Relaxed structures: Y2SiMoO8

Biaxial strain was applied to Y2SiMoO8 in the (001) plane. Positive strain is tensile. Indices refer to the conventional cell of the ordered crystal (I-4). The atoms and the rest of the lattice relaxed, so that the only stress is the imposed one.

Y2SiMoO8 (I-4), relaxed in r2SCAN:
{"group": "I-4", "cell": {"a": 5.032, "c": 11.001}, "sites": [["Mo", "2b", 0, 0, 0.5], ["O", "8g", 0.1493, 0.7326, 0.4196], ["O", "8g", 0.1564, 0.2717, 0.8323], ["Si", "2d", 0, 0.5, 0.75], ["Y", "2a", 0, 0, 0], ["Y", "2c", 0, 0.5, 0.25]]}

Y2SiMoO8 (I-4), relaxed in r2SCAN+D3(BJ)-ATM:
{"group": "I-4", "cell": {"a": 5.023, "c": 10.97}, "sites": [["Mo", "2b", 0, 0, 0.5], ["O", "8g", 0.1499, 0.7325, 0.4193], ["O", "8g", 0.1569, 0.2718, 0.8325], ["Si", "2d", 0, 0.5, 0.75], ["Y", "2a", 0, 0, 0], ["Y", "2c", 0, 0.5, 0.25]]}

Y2SiMoO8 (I-4), -1.2% biaxial strain in the (001) plane, relaxed in r2SCAN:
{"group": "I-4", "cell": {"a": 4.972, "c": 11.111}, "sites": [["Mo", "2b", 0, 0, 0.5], ["O", "8g", 0.1502, 0.731, 0.4197], ["O", "8g", 0.1576, 0.2712, 0.8322], ["Si", "2d", 0, 0.5, 0.75], ["Y", "2a", 0, 0, 0], ["Y", "2c", 0, 0.5, 0.25]]}

Y2SiMoO8 (I-4), -1.2% biaxial strain in the (001) plane, relaxed in PBEsol:
{"group": "I-4", "cell": {"a": 4.954, "c": 11.031}, "sites": [["Mo", "2b", 0, 0, 0.5], ["O", "8g", 0.1525, 0.7305, 0.4188], ["O", "8g", 0.1603, 0.2705, 0.8333], ["Si", "2d", 0, 0.5, 0.75], ["Y", "2a", 0, 0, 0], ["Y", "2c", 0, 0.5, 0.25]]}

Y2SiMoO8 (I-4), -1.2% biaxial strain in the (001) plane, relaxed in r2SCAN+D3(BJ)-ATM:
{"group": "I-4", "cell": {"a": 4.963, "c": 11.08}, "sites": [["Mo", "2b", 0, 0, 0.5], ["O", "8g", 0.1506, 0.7309, 0.4195], ["O", "8g", 0.1581, 0.2713, 0.8324], ["Si", "2d", 0, 0.5, 0.75], ["Y", "2a", 0, 0, 0], ["Y", "2c", 0, 0.5, 0.25]]}

Y2SiMoO8 (I-4), +1.2% biaxial strain in the (001) plane, relaxed in r2SCAN:
{"group": "I-4", "cell": {"a": 5.092, "c": 10.897}, "sites": [["Mo", "2b", 0, 0, 0.5], ["O", "8g", 0.148, 0.7343, 0.4193], ["O", "8g", 0.1545, 0.272, 0.8325], ["Si", "2d", 0, 0.5, 0.75], ["Y", "2a", 0, 0, 0], ["Y", "2c", 0, 0.5, 0.25]]}

Y2SiMoO8 (I-4), +1.2% biaxial strain in the (001) plane, relaxed in PBEsol:
{"group": "I-4", "cell": {"a": 5.075, "c": 10.814}, "sites": [["Mo", "2b", 0, 0, 0.5], ["O", "8g", 0.1507, 0.7339, 0.4185], ["O", "8g", 0.1576, 0.2713, 0.8335], ["Si", "2d", 0, 0.5, 0.75], ["Y", "2a", 0, 0, 0], ["Y", "2c", 0, 0.5, 0.25]]}

Y2SiMoO8 (I-4), +1.2% biaxial strain in the (001) plane, relaxed in r2SCAN+D3(BJ)-ATM:
{"group": "I-4", "cell": {"a": 5.083, "c": 10.867}, "sites": [["Mo", "2b", 0, 0, 0.5], ["O", "8g", 0.1486, 0.7342, 0.4191], ["O", "8g", 0.1552, 0.2722, 0.8327], ["Si", "2d", 0, 0.5, 0.75], ["Y", "2a", 0, 0, 0], ["Y", "2c", 0, 0.5, 0.25]]}

Y2SiMoO8 (I-4), +2.4% biaxial strain in the (001) plane, relaxed in r2SCAN:
{"group": "I-4", "cell": {"a": 5.153, "c": 10.798}, "sites": [["Mo", "2b", 0, 0, 0.5], ["O", "8g", 0.1461, 0.7361, 0.4188], ["O", "8g", 0.152, 0.2721, 0.8328], ["Si", "2d", 0, 0.5, 0.75], ["Y", "2a", 0, 0, 0], ["Y", "2c", 0, 0.5, 0.25]]}

Y2SiMoO8 (I-4), +2.4% biaxial strain in the (001) plane, relaxed in PBEsol:
{"group": "I-4", "cell": {"a": 5.135, "c": 10.716}, "sites": [["Mo", "2b", 0, 0, 0.5], ["O", "8g", 0.1489, 0.7357, 0.4181], ["O", "8g", 0.1551, 0.2714, 0.8337], ["Si", "2d", 0, 0.5, 0.75], ["Y", "2a", 0, 0, 0], ["Y", "2c", 0, 0.5, 0.25]]}

Y2SiMoO8 (I-4), +2.4% biaxial strain in the (001) plane, relaxed in r2SCAN+D3(BJ)-ATM:
{"group": "I-4", "cell": {"a": 5.143, "c": 10.769}, "sites": [["Mo", "2b", 0, 0, 0.5], ["O", "8g", 0.1468, 0.736, 0.4187], ["O", "8g", 0.1527, 0.2723, 0.8329], ["Si", "2d", 0, 0.5, 0.75], ["Y", "2a", 0, 0, 0], ["Y", "2c", 0, 0.5, 0.25]]}

Y2SiMoO8 (I-4), +2.4% biaxial strain in the (001) plane, other dimensions held, relaxed in r2SCAN:
{"group": "I-4", "cell": {"a": 5.153, "c": 11.001}, "sites": [["Mo", "2b", 0, 0, 0.5], ["O", "8g", 0.1447, 0.7355, 0.4199], ["O", "8g", 0.1509, 0.2712, 0.8318], ["Si", "2d", 0, 0.5, 0.75], ["Y", "2a", 0, 0, 0], ["Y", "2c", 0, 0.5, 0.25]]}

Y2SiMoO8 (I-4), +2.4% biaxial strain in the (001) plane, other dimensions held, relaxed in PBEsol:
{"group": "I-4", "cell": {"a": 5.135, "c": 10.917}, "sites": [["Mo", "2b", 0, 0, 0.5], ["O", "8g", 0.1471, 0.7349, 0.4192], ["O", "8g", 0.1537, 0.2703, 0.8327], ["Si", "2d", 0, 0.5, 0.75], ["Y", "2a", 0, 0, 0], ["Y", "2c", 0, 0.5, 0.25]]}

Y2SiMoO8 (I-4), +2.4% biaxial strain in the (001) plane, other dimensions held, relaxed in r2SCAN+D3(BJ)-ATM:
{"group": "I-4", "cell": {"a": 5.143, "c": 10.97}, "sites": [["Mo", "2b", 0, 0, 0.5], ["O", "8g", 0.1453, 0.7353, 0.4198], ["O", "8g", 0.1515, 0.2714, 0.8319], ["Si", "2d", 0, 0.5, 0.75], ["Y", "2a", 0, 0, 0], ["Y", "2c", 0, 0.5, 0.25]]}
